Relaxed structures: Fm-3m MgO(100) on Fm-3m BaF2(111)

9 cells of MgO(100) on 5 of BaF2(111), with [001] along [10-1]; the film is strained by +4.0% and +0.1% in the plane and −0.8% along its normal. The learned potential PET-MAD placed the film on the substrate, for up to three pairs of terminations. DFT then relaxed up to 6 Å on each side of the interface, with the rest of the substrate held and the rest of the film rigid, and the same atoms of each slab alone.

The interface (30 Ba, 60 F, 81 Mg and 81 O atoms), relaxed in r2SCAN+rVV10:
252
Lattice="4.3524 0 0 -2.1762 18.8464 0 0 0 51.84" pbc="T T F"
F 0 -0.002 6.658
F 2.177 3.768 6.658
F 0.001 7.537 6.658
F 2.177 11.306 6.658
F 0 15.075 6.658
Ba 2.173 1.251 7.483
Ba -0.003 5.02 7.483
Ba 2.173 8.79 7.483
Ba -0.003 12.559 7.483
Ba 2.173 16.328 7.483
F -0.001 2.509 8.39
F 2.175 6.278 8.39
F -0.001 10.048 8.39
F 2.175 13.817 8.39
F -0.001 17.586 8.39
F 2.177 1.258 10.127
F 0.001 5.028 10.127
F 2.177 8.797 10.127
F 0.001 12.566 10.127
F 2.177 16.335 10.127
Ba -0.005 2.512 11.036
Ba 2.172 6.282 11.036
Ba -0.005 10.051 11.036
Ba 2.172 13.82 11.036
Ba -0.005 17.59 11.036
F 0 0 11.938
F 2.176 3.769 11.938
F 0 7.539 11.938
F 2.176 11.308 11.938
F 0 15.077 11.938
F 0 2.513 13.714
F 2.176 6.282 13.714
F 0 10.051 13.714
F 2.176 13.821 13.714
F 0 17.59 13.714
Ba 0 0 14.603
Ba 2.176 3.769 14.603
Ba 0 7.539 14.603
Ba 2.176 11.308 14.603
Ba 0 15.077 14.603
F 2.176 1.256 15.491
F 0 5.026 15.491
F 2.176 8.795 15.491
F 0 12.564 15.491
F 2.176 16.334 15.491
F 0 0 17.268
F 2.176 3.769 17.268
F 0 7.539 17.268
F 2.176 11.308 17.268
F 0 15.077 17.268
Ba 2.176 1.256 18.157
Ba 0 5.026 18.157
Ba 2.176 8.795 18.157
Ba 0 12.564 18.157
Ba 2.176 16.334 18.157
F 0 2.513 19.045
F 2.176 6.282 19.045
F 0 10.051 19.045
F 2.176 13.821 19.045
F 0 17.59 19.045
F 2.176 1.256 20.822
F 0 5.026 20.822
F 2.176 8.795 20.822
F 0 12.564 20.822
F 2.176 16.334 20.822
Ba 0 2.492 21.685
Ba 0 10.057 21.714
Ba 2.176 13.834 21.712
Ba 0 17.591 21.741
Ba 2.176 6.275 21.764
F 2.177 3.811 22.607
F 2.177 11.307 22.595
F 0.001 15.055 22.645
F 2.177 18.83 22.601
F 0.001 7.505 22.762
F 0.004 2.386 24.242
F 0.003 10.017 24.359
F 2.178 13.799 24.383
F 0.002 17.644 24.376
F 2.179 6.304 24.674
Ba 0.003 0.009 25.312
Ba 2.18 3.607 25.284
Ba 2.18 11.373 25.285
Ba 0.002 15.087 25.284
Ba 0.002 7.7 25.421
F 2.178 16.334 25.739
F 2.18 9.033 26.244
F 2.18 1.214 26.287
F 0.004 12.333 26.266
F 0.004 3.956 26.46
Mg 0.005 11.849 28.34
O 0.005 1.261 28.434
Mg 2.182 1.305 28.363
Mg 0.006 3.475 28.403
O 2.182 3.471 28.443
O 0.006 9.649 28.423
Mg 2.182 9.616 28.402
O 2.182 11.818 28.357
O 0.006 13.988 28.489
O 0.006 18.025 28.514
Mg 2.182 5.532 28.635
O 0.006 5.607 28.581
O 2.182 7.561 28.573
Mg 2.182 13.933 28.591
O 2.182 15.984 28.608
Mg 2.182 18.04 28.645
Mg 0.006 7.601 28.72
Mg 0.006 16.014 28.679
Mg 0.006 1.35 30.548
O 0.006 11.807 30.531
Mg 2.182 11.777 30.534
O 2.182 1.329 30.567
O 0.006 3.42 30.57
Mg 2.182 3.399 30.559
Mg 0.006 5.495 30.642
Mg 0.006 9.741 30.565
O 2.182 9.714 30.562
Mg 0.006 13.876 30.612
O 2.182 13.871 30.616
Mg 0.006 18.113 30.631
O 2.182 18.084 30.648
O 2.182 5.511 30.655
O 0.006 7.636 30.682
Mg 2.183 7.622 30.654
O 0.006 15.987 30.677
Mg 2.182 15.982 30.669
O 0.006 1.335 32.678
Mg 2.182 1.339 32.677
Mg 0.006 3.413 32.678
O 2.182 3.416 32.68
O 0.006 5.512 32.701
Mg 2.182 5.505 32.7
Mg 0.006 7.622 32.709
O 2.182 7.622 32.705
O 0.006 9.724 32.678
Mg 2.182 9.717 32.678
Mg 0.006 11.795 32.674
O 2.182 11.795 32.667
O 0.006 13.88 32.688
Mg 2.182 13.874 32.694
Mg 0.006 15.988 32.712
O 2.182 15.98 32.709
O 0.006 18.09 32.699
Mg 2.182 18.099 32.701
Mg 0.006 1.329 34.769
O 2.182 1.329 34.769
O 0.006 3.423 34.769
Mg 2.182 3.423 34.769
Mg 0.006 5.517 34.769
O 2.182 5.517 34.769
O 0.006 7.611 34.769
Mg 2.182 7.611 34.769
Mg 0.006 9.705 34.769
O 2.182 9.705 34.769
O 0.006 11.799 34.769
Mg 2.182 11.799 34.769
Mg 0.006 13.893 34.769
O 2.182 13.893 34.769
O 0.006 15.987 34.769
Mg 2.182 15.987 34.769
Mg 0.006 18.081 34.769
O 2.182 18.081 34.769
O 0.006 1.329 36.844
Mg 2.182 1.329 36.844
Mg 0.006 3.423 36.844
O 2.182 3.423 36.844
O 0.006 5.517 36.844
Mg 2.182 5.517 36.844
Mg 0.006 7.611 36.844
O 2.182 7.611 36.844
O 0.006 9.705 36.844
Mg 2.182 9.705 36.844
Mg 0.006 11.799 36.844
O 2.182 11.799 36.844
O 0.006 13.893 36.844
Mg 2.182 13.893 36.844
Mg 0.006 15.987 36.844
O 2.182 15.987 36.844
O 0.006 18.081 36.844
Mg 2.182 18.081 36.844
Mg 0.006 1.329 38.919
O 2.182 1.329 38.919
O 0.006 3.423 38.919
Mg 2.182 3.423 38.919
Mg 0.006 5.517 38.919
O 2.182 5.517 38.919
O 0.006 7.611 38.919
Mg 2.182 7.611 38.919
Mg 0.006 9.705 38.919
O 2.182 9.705 38.919
O 0.006 11.799 38.919
Mg 2.182 11.799 38.919
Mg 0.006 13.893 38.919
O 2.182 13.893 38.919
O 0.006 15.987 38.919
Mg 2.182 15.987 38.919
Mg 0.006 18.081 38.919
O 2.182 18.081 38.919
O 0.005 1.327 40.981
Mg 2.179 1.327 40.996
Mg 0.003 3.421 40.996
O 2.181 3.421 40.981
O 0.005 5.516 40.981
Mg 2.179 5.515 40.996
Mg 0.003 7.609 40.996
O 2.181 7.61 40.981
O 0.005 9.704 40.981
Mg 2.179 9.704 40.996
Mg 0.003 11.798 40.996
O 2.181 11.798 40.981
O 0.005 13.892 40.981
Mg 2.179 13.892 40.996
Mg 0.003 15.986 40.996
O 2.181 15.986 40.981
O 0.005 18.08 40.981
Mg 2.179 18.08 40.996
Mg 0.008 1.326 43.072
O 2.18 1.327 43.054
O 0.003 3.421 43.054
Mg 2.184 3.42 43.072
Mg 0.008 5.514 43.072
O 2.18 5.515 43.054
O 0.003 7.609 43.054
Mg 2.184 7.609 43.072
Mg 0.008 9.703 43.072
O 2.18 9.703 43.054
O 0.003 11.797 43.054
Mg 2.184 11.797 43.072
Mg 0.008 13.891 43.072
O 2.18 13.891 43.054
O 0.003 15.985 43.054
Mg 2.184 15.985 43.072
Mg 0.008 18.079 43.072
O 2.18 18.079 43.054
Mg 2.183 1.326 45.138
Mg 0.007 3.42 45.138
Mg 2.183 5.514 45.138
Mg 0.007 7.608 45.138
Mg 2.183 9.702 45.138
Mg 0.007 11.796 45.138
Mg 2.183 13.89 45.138
Mg 0.007 15.984 45.138
Mg 2.183 18.078 45.138
O 0.005 1.326 45.16
O 2.182 3.42 45.16
O 0.005 5.514 45.16
O 2.182 7.608 45.16
O 0.005 9.703 45.16
O 2.182 11.796 45.16
O 0.005 13.891 45.16
O 2.182 15.985 45.16
O 0.005 18.079 45.16

The strained slab of Fm-3m MgO(100) alone (81 Mg and 81 O atoms), relaxed in r2SCAN+rVV10:
162
Lattice="4.3524 0 0 -2.1762 18.8464 0 0 0 30.24" pbc="T T F"
O 0.008 1.322 6.787
Mg 2.184 1.322 6.831
Mg 0.008 3.416 6.831
O 2.184 3.416 6.787
O 0.008 5.51 6.787
Mg 2.184 5.51 6.831
Mg 0.008 7.604 6.831
O 2.184 7.604 6.787
O 0.008 9.698 6.787
Mg 2.184 9.698 6.831
Mg 0.008 11.792 6.831
O 2.184 11.792 6.787
O 0.008 13.886 6.787
Mg 2.184 13.886 6.831
Mg 0.008 15.98 6.831
O 2.184 15.98 6.787
O 0.008 18.074 6.787
Mg 2.184 18.074 6.831
Mg 0.008 1.322 8.885
O 2.184 1.322 8.893
O 0.008 3.416 8.893
Mg 2.184 3.416 8.885
Mg 0.008 5.51 8.885
O 2.184 5.51 8.893
O 0.008 7.604 8.893
Mg 2.184 7.604 8.885
Mg 0.008 9.698 8.885
O 2.184 9.698 8.893
O 0.008 11.792 8.893
Mg 2.184 11.792 8.885
Mg 0.008 13.886 8.885
O 2.184 13.886 8.893
O 0.008 15.98 8.893
Mg 2.184 15.98 8.885
Mg 0.008 18.074 8.885
O 2.184 18.074 8.893
O 0.008 1.322 10.967
Mg 2.184 1.322 10.968
Mg 0.008 3.416 10.968
O 2.184 3.416 10.967
O 0.008 5.51 10.967
Mg 2.184 5.51 10.968
Mg 0.008 7.604 10.968
O 2.184 7.604 10.967
O 0.008 9.698 10.967
Mg 2.184 9.698 10.968
Mg 0.008 11.792 10.968
O 2.184 11.792 10.967
O 0.008 13.886 10.967
Mg 2.184 13.886 10.968
Mg 0.008 15.98 10.968
O 2.184 15.98 10.967
O 0.008 18.074 10.967
Mg 2.184 18.074 10.968
Mg 0.008 1.322 13.045
O 2.184 1.322 13.045
O 0.008 3.416 13.045
Mg 2.184 3.416 13.045
Mg 0.008 5.51 13.045
O 2.184 5.51 13.045
O 0.008 7.604 13.045
Mg 2.184 7.604 13.045
Mg 0.008 9.698 13.045
O 2.184 9.698 13.045
O 0.008 11.792 13.045
Mg 2.184 11.792 13.045
Mg 0.008 13.886 13.045
O 2.184 13.886 13.045
O 0.008 15.98 13.045
Mg 2.184 15.98 13.045
Mg 0.008 18.075 13.045
O 2.184 18.075 13.045
O 0.008 1.322 15.12
Mg 2.184 1.322 15.12
Mg 0.008 3.416 15.12
O 2.184 3.416 15.12
O 0.008 5.51 15.12
Mg 2.184 5.51 15.12
Mg 0.008 7.604 15.12
O 2.184 7.604 15.12
O 0.008 9.698 15.12
Mg 2.184 9.698 15.12
Mg 0.008 11.792 15.12
O 2.184 11.792 15.12
O 0.008 13.886 15.12
Mg 2.184 13.886 15.12
Mg 0.008 15.98 15.12
O 2.184 15.98 15.12
O 0.008 18.075 15.12
Mg 2.184 18.075 15.12
Mg 0.008 1.322 17.195
O 2.184 1.322 17.195
O 0.008 3.416 17.195
Mg 2.184 3.416 17.195
Mg 0.008 5.51 17.195
O 2.184 5.51 17.195
O 0.008 7.604 17.195
Mg 2.184 7.604 17.195
Mg 0.008 9.698 17.195
O 2.184 9.698 17.195
O 0.008 11.792 17.195
Mg 2.184 11.792 17.195
Mg 0.008 13.886 17.195
O 2.184 13.886 17.195
O 0.008 15.98 17.195
Mg 2.184 15.98 17.195
Mg 0.008 18.075 17.195
O 2.184 18.075 17.195
O 0.007 1.321 19.257
Mg 2.181 1.321 19.272
Mg 0.004 3.415 19.272
O 2.183 3.415 19.257
O 0.007 5.509 19.257
Mg 2.181 5.509 19.272
Mg 0.004 7.603 19.272
O 2.183 7.603 19.257
O 0.007 9.697 19.257
Mg 2.181 9.697 19.272
Mg 0.004 11.791 19.272
O 2.183 11.791 19.257
O 0.007 13.885 19.257
Mg 2.181 13.885 19.272
Mg 0.004 15.979 19.272
O 2.183 15.979 19.257
O 0.007 18.073 19.257
Mg 2.181 18.073 19.272
Mg 0.01 1.32 21.348
O 2.182 1.32 21.33
O 0.005 3.414 21.33
Mg 2.186 3.414 21.348
Mg 0.01 5.508 21.348
O 2.182 5.508 21.33
O 0.005 7.602 21.33
Mg 2.186 7.602 21.348
Mg 0.01 9.696 21.348
O 2.182 9.696 21.33
O 0.005 11.79 21.33
Mg 2.186 11.79 21.348
Mg 0.01 13.884 21.348
O 2.182 13.884 21.33
O 0.005 15.978 21.33
Mg 2.186 15.978 21.348
Mg 0.01 18.072 21.348
O 2.182 18.072 21.33
O 0.007 1.32 23.436
Mg 2.185 1.319 23.414
Mg 0.008 3.413 23.414
O 2.184 3.414 23.436
O 0.007 5.508 23.436
Mg 2.185 5.507 23.414
Mg 0.008 7.601 23.414
O 2.183 7.602 23.436
O 0.007 9.696 23.436
Mg 2.185 9.695 23.414
Mg 0.008 11.789 23.414
O 2.184 11.79 23.436
O 0.007 13.884 23.436
Mg 2.185 13.883 23.414
Mg 0.008 15.977 23.414
O 2.183 15.978 23.436
O 0.007 18.072 23.436
Mg 2.185 18.071 23.414
